Relaxed surfaces of Cu3VO4 (C2/c)

Miller indices refer to the conventional cell with roughly a = 9.6 Å, b = 4.5 Å, c = 9.6 Å, beta = 117.8°. A slab's termination, or an adsorbate's site, needn't be the most stable one. Unless it was free, the lattice is the bulk crystal's, which may come from another functional.

A (10-1) slab (36 Cu, 48 O and 12 V atoms), relaxed in r2SCAN with the first 36 atoms held:
96
Lattice="8.9416 0 0 0 9.9108 0 0 0 26.9488" pbc="T T F"
Cu 0 2.476 11.41
Cu 4.471 2.476 11.41
Cu 2.235 7.432 11.41
Cu 6.706 7.432 11.41
O 1.097 4.276 12.152
O 5.568 4.276 12.152
O 1.138 9.232 12.152
O 5.609 9.232 12.152
Cu 2.048 0.901 12.577
Cu 6.519 0.901 12.577
Cu 0.187 5.856 12.577
Cu 4.658 5.856 12.577
O 3.12 2.46 12.829
O 7.591 2.46 12.829
O 3.586 7.416 12.829
O 8.057 7.416 12.829
V 2.074 3.714 13.474
V 6.544 3.714 13.474
V 0.162 8.67 13.474
V 4.633 8.67 13.474
O 3.586 0.013 14.12
O 8.057 0.013 14.12
O 3.12 4.968 14.12
O 7.591 4.968 14.12
Cu 0.187 1.572 14.372
Cu 4.658 1.572 14.372
Cu 2.048 6.528 14.372
Cu 6.519 6.528 14.372
O 1.097 3.152 14.797
O 5.568 3.152 14.797
O 1.138 8.107 14.797
O 5.609 8.107 14.797
Cu 0 4.952 15.539
Cu 4.471 4.952 15.539
Cu 2.235 9.908 15.539
Cu 6.706 9.908 15.539
O 7.638 1.769 7.879
O 3.54 6.724 7.878
Cu 0.033 0.513 7.992
O 3.362 2.05 8.03
Cu 2.202 5.469 7.991
O 7.814 7.005 8.03
Cu 8.57 3.282 8.34
Cu 2.607 8.237 8.34
Cu 4.267 3.53 8.525
O 0.562 4.855 8.451
Cu 6.91 8.485 8.524
O 1.674 9.81 8.451
O 5.428 4.923 8.843
O 5.748 9.879 8.842
V 2.461 1.3 9.24
V 8.716 6.255 9.239
V 6.788 1.217 9.353
V 4.389 6.172 9.353
O 1.37 2.48 9.984
O 5.822 2.497 10.032
O 0.865 7.436 9.983
O 5.355 7.452 10.033
Cu 6.858 4.086 10.242
Cu 4.319 9.042 10.241
Cu 2.407 4.065 10.297
Cu 8.77 9.02 10.297
O 3.4 0.73 10.584
O 7.778 5.685 10.585
O 7.84 0.699 10.661
O 3.335 5.655 10.661
O 3.344 1.728 16.308
O 7.718 1.789 16.349
O 3.364 6.683 16.306
O 7.93 6.745 16.351
Cu 2.396 3.313 16.647
Cu 4.312 8.267 16.646
Cu 6.819 3.384 16.748
Cu 8.83 8.34 16.751
O 0.861 0.057 16.94
O 1.352 4.895 16.927
O 5.847 5.012 16.941
O 5.355 9.85 16.929
V 4.378 1.207 17.621
V 2.33 6.163 17.62
V 8.709 1.237 17.666
V 6.94 6.192 17.668
O 5.306 2.532 18.157
O 1.403 7.488 18.157
O 0.733 2.565 18.376
O 5.979 7.521 18.382
Cu 4.139 3.931 18.502
Cu 8.678 4.083 18.524
Cu 2.572 8.885 18.504
Cu 6.973 9.04 18.526
O 3.528 0.485 19.038
O 7.836 0.63 18.971
Cu 2.227 1.769 19.016
O 3.181 5.44 19.036
O 7.814 5.583 18.971
Cu 4.48 6.727 19.015

A (31-2) slab (24 Cu, 32 O and 8 V atoms), relaxed in r2SCAN with the first 32 atoms held:
64
Lattice="8.2567 0 0 -1.6496 8.6347 0 0 0 27.1147" pbc="T T F"
O 5.358 7.068 11.534
O 4.243 0.075 11.59
O 0.066 7.512 11.755
O 2.486 5.914 11.943
Cu 6.531 0.14 12.135
V 6.906 3.069 12.181
Cu -0.934 5.993 12.198
Cu 0.994 0.927 12.274
Cu 4.298 5.245 12.274
Cu 3.715 1.715 12.413
Cu 1.273 4.497 12.35
V 1.69 7.42 12.367
O 6.11 4.576 12.605
O 0.273 2.978 12.793
O 6.002 1.78 12.958
O 3.237 3.422 13.014
O 1.727 7.531 14.1
O 0.612 0.539 14.156
O 4.692 7.975 14.321
O -1.145 6.377 14.509
Cu 2.899 0.604 14.702
V 3.275 3.533 14.748
Cu 5.62 1.391 14.841
Cu 0.667 5.708 14.841
Cu 3.691 6.457 14.764
Cu 5.899 4.96 14.917
V 6.315 7.884 14.934
Cu 0.083 2.178 14.98
O 2.479 5.04 15.172
O 4.898 3.442 15.36
O 2.371 2.243 15.525
O -0.394 3.885 15.581
O 1.989 2.076 7.908
Cu 0.86 0.734 8.263
O 6.266 8.268 9.036
O 3.711 7.276 9.261
O 6.187 5.458 9.442
V 2.365 2.67 9.457
O 1.58 4.297 9.645
Cu 2.79 5.693 9.568
Cu 4.833 0.529 9.694
O 4.126 2.384 9.656
Cu 5.064 3.981 9.65
Cu -0.257 4.825 9.826
V 5.362 6.985 9.794
Cu 7.347 1.203 9.936
O 6.924 2.928 10.435
O 1.676 1.72 10.667
O 4.938 0.598 16.448
O 6.298 8.025 16.679
Cu 7.523 1.115 17.179
V -0.398 3.969 17.32
Cu 5.222 6.128 17.289
Cu 1.781 1.79 17.421
Cu 2.174 5.26 17.547
O 3.384 6.656 17.47
Cu -0.099 6.972 17.464
O 0.838 8.569 17.459
O 7.034 5.495 17.673
V 2.6 8.283 17.657
O 1.253 3.677 17.854
O 6.956 2.685 18.079
Cu 5.754 1.585 18.851
O 4.625 0.242 19.206

A (10-1) slab (18 Cu, 24 O and 6 V atoms), relaxed in r2SCAN with the first 16 atoms held:
48
Lattice="4.4708 0 0 0 9.9108 0 0 0 26.2065" pbc="T T F"
O 3.332 1.797 11.41
O 3.374 6.753 11.41
Cu 2.423 3.377 11.835
Cu 4.283 8.332 11.835
O 1.351 4.936 12.087
O 0.884 9.892 12.087
V 4.309 1.235 12.732
V 2.397 6.19 12.732
O 0.884 2.489 13.377
O 1.351 7.444 13.377
Cu 4.283 4.048 13.63
Cu 2.423 9.004 13.63
O 3.332 0.673 14.055
O 3.374 5.628 14.055
Cu 2.235 2.473 14.797
Cu 0 7.428 14.797
O 1.151 4.39 7.335
O 1.085 9.345 7.335
Cu 1.998 0.93 7.798
Cu 0.237 5.885 7.798
O 3.029 2.423 8.066
O 3.677 7.379 8.066
V 2.057 3.734 8.594
V 0.178 8.689 8.594
O 3.608 0.022 9.296
O 3.098 4.977 9.296
Cu 0.107 1.661 9.45
Cu 2.128 6.617 9.45
O 1.031 3.217 9.948
O 1.204 8.173 9.948
Cu 0.013 4.931 10.651
Cu 2.223 9.887 10.651
O 1.134 4.246 15.608
O 1.102 9.201 15.608
Cu 0.161 0.884 15.895
Cu 2.075 5.84 15.895
O 3.594 2.451 16.179
O 3.112 7.406 16.179
V 0.135 3.669 16.91
V 2.1 8.624 16.91
O 2.96 0.119 17.616
O 3.747 5.074 17.616
Cu 1.817 1.525 17.91
Cu 0.419 6.48 17.91
Cu 2.263 4.291 18.308
Cu 4.443 9.246 18.308
O 0.922 3.04 18.421
O 1.314 7.996 18.421

A (11-2) slab (48 Cu, 64 O and 16 V atoms), relaxed in r2SCAN:
128
Lattice="10.6202 0 0 -2.5649 10.5202 0 0 0 27.735" pbc="T T F"
O 1.948 1.396 7.301
O -0.06 8.4 7.544
O 5.239 8.71 7.539
Cu -0.36 10.167 7.546
O 7.439 1.8 7.759
Cu 5.037 10.5 7.774
O 4.571 1.455 8.106
O 2.581 3.911 8.111
Cu 5.803 2.862 8.265
V 2.981 2.169 8.383
Cu 4.051 4.912 8.363
O 10.132 1.717 8.764
Cu 1.243 5.053 8.802
Cu 2.457 10.243 8.823
V 8.583 2.394 8.948
O 8.378 4.123 8.86
V 4.675 7.993 8.945
Cu 6.794 5.101 8.959
O 5.196 6.195 9.005
V -0.671 7.881 9.026
Cu 7.883 10.347 9.006
O -0.254 6.178 9.089
O 2.964 8.39 9.086
O 8.259 8.434 9.167
O 2.672 1.832 10.067
Cu 0.076 10.444 10.212
O 5.489 8.645 10.324
Cu 9.286 5.398 10.427
O 0.212 8.575 10.398
Cu 5.444 10.514 10.442
Cu 2.193 7.386 10.472
O 8.099 1.913 10.576
Cu 7.482 7.477 10.589
Cu 4.151 5.528 10.692
O 5.784 0.488 10.788
O 0.59 4.111 10.767
Cu 0.6 2.263 10.935
Cu 5.866 2.352 10.916
O 5.907 4.199 10.87
O 0.596 0.387 11.001
O 3.227 4.369 11.884
O 1.321 6.556 11.943
Cu 3.346 2.345 12.044
O 8.515 4.65 11.97
V 1.543 4.828 12.028
O 6.46 6.689 12.02
V 6.828 4.972 12.136
Cu -0.465 7.6 12.125
Cu 4.781 7.688 12.186
Cu 8.718 2.373 12.336
O 3.123 8.715 12.346
V 2.705 10.43 12.345
O 3.564 0.338 12.416
O 8.872 0.08 12.522
O 8.4 8.619 12.459
V 8.03 10.314 12.495
Cu 0.874 2.399 13.618
Cu 6.23 2.469 13.601
O 1.018 4.306 13.622
O 6.149 0.61 13.667
O 6.324 4.36 13.675
Cu 2.146 7.944 13.742
Cu 0.244 9.9 13.837
O 0.777 0.535 13.865
O -1.113 6.639 13.87
Cu 7.475 7.794 13.898
Cu 5.573 9.749 13.993
O 3.96 2.813 14.06
O 9.266 2.867 14.113
Cu 4.054 4.704 14.134
Cu 9.41 4.774 14.117
O 4.135 6.563 14.068
O 1.412 7.094 15.213
V -0.311 7.379 15.24
O 6.72 6.835 15.319
O -0.681 9.074 15.276
Cu 1.566 4.8 15.399
V 5.014 7.263 15.39
O 4.596 8.978 15.389
Cu 2.938 10.006 15.549
V 3.456 2.201 15.599
Cu -2.436 10.093 15.61
O 3.824 0.485 15.715
V 8.741 2.345 15.707
Cu 6.938 4.828 15.691
O 8.963 0.617 15.792
O 1.769 2.523 15.765
O 7.057 2.804 15.851
O -0.932 6.786 16.734
Cu 4.419 4.821 16.819
Cu -0.936 4.91 16.8
O 4.378 2.975 16.865
O 4.501 6.686 16.947
Cu 6.133 1.646 17.043
O 9.695 3.062 16.968
Cu 0.237 10.216 17.146
O 2.185 5.26 17.159
Cu 0.999 1.775 17.308
Cu 2.276 7.18 17.293
O 7.507 9.118 17.337
Cu 5.527 10.307 17.263
O 2.23 9.049 17.411
Cu 7.643 7.25 17.523
O 7.613 5.342 17.668
O -0.083 0.996 18.646
O -0.539 9.259 18.568
O 4.755 9.303 18.649
O 5.088 0.978 18.73
Cu -0.164 7.347 18.729
V -2.23 9.813 18.709
Cu 3.49 2.072 18.776
V 1.701 4.779 18.787
V 3.044 9.701 18.79
Cu 9.041 2.12 18.933
O 1.906 3.05 18.875
Cu 5.262 7.45 18.912
O 0.152 5.456 18.971
Cu 6.233 2.261 19.372
V 7.304 5.005 19.352
Cu 4.481 4.311 19.47
O 7.703 3.262 19.624
O 5.713 5.718 19.629
O 2.845 5.374 19.976
Cu 2.682 7.193 19.961
Cu 8.08 7.527 20.188
O 2.48 8.983 20.196
O 7.779 9.293 20.191
O 8.336 5.777 20.434

A (11-1) slab (18 Cu, 24 O and 6 V atoms), relaxed in r2SCAN with the first 19 atoms held:
48
Lattice="5.3101 0 0 -0.6829 8.7643 0 0 0 26.5591" pbc="T T F"
O 1.742 7.502 11.212
Cu 3.255 3.885 11.314
O 4.767 0.269 11.416
O 1.575 4.754 11.826
Cu 2.505 0.459 12.034
V 1.218 6.361 12.439
O 2.53 2.232 12.632
O -0.484 6.624 12.668
Cu 0.591 3.51 12.889
Cu 0 0 13.28
Cu 4.036 5.254 13.67
O 5.112 2.141 13.891
O 2.098 6.532 13.927
V 3.409 2.404 14.12
Cu 2.122 8.306 14.525
O 3.053 4.01 14.733
O -0.14 8.496 15.143
Cu 1.373 4.879 15.245
O 2.885 1.262 15.347
O 3.524 6.608 7.354
O 2.986 3.847 7.796
Cu 4.75 3.056 8.019
Cu 3.641 8.228 8.147
V 2.877 5.495 8.444
O 4.271 1.23 8.626
Cu 2.04 2.521 8.71
O 1.208 5.918 8.804
Cu 0.905 7.768 9.286
O 1.549 0.943 9.608
Cu 0.465 4.439 9.779
O 3.796 5.523 9.943
V -0.093 1.355 10.111
Cu 3.894 7.286 10.637
O 4.916 2.993 10.734
Cu 0.731 1.477 15.94
O -0.298 5.776 15.859
V -0.554 7.402 16.479
O 0.847 3.262 16.554
Cu 4.268 4.293 16.814
O 3.11 7.853 16.924
Cu 3.746 0.996 17.309
O 3.468 2.834 17.729
Cu 2.303 6.377 17.739
O 0.475 7.594 17.836
V 1.797 3.308 18.074
Cu 1.079 0.566 18.392
O 1.735 4.9 18.634
O 1.127 2.197 19.165
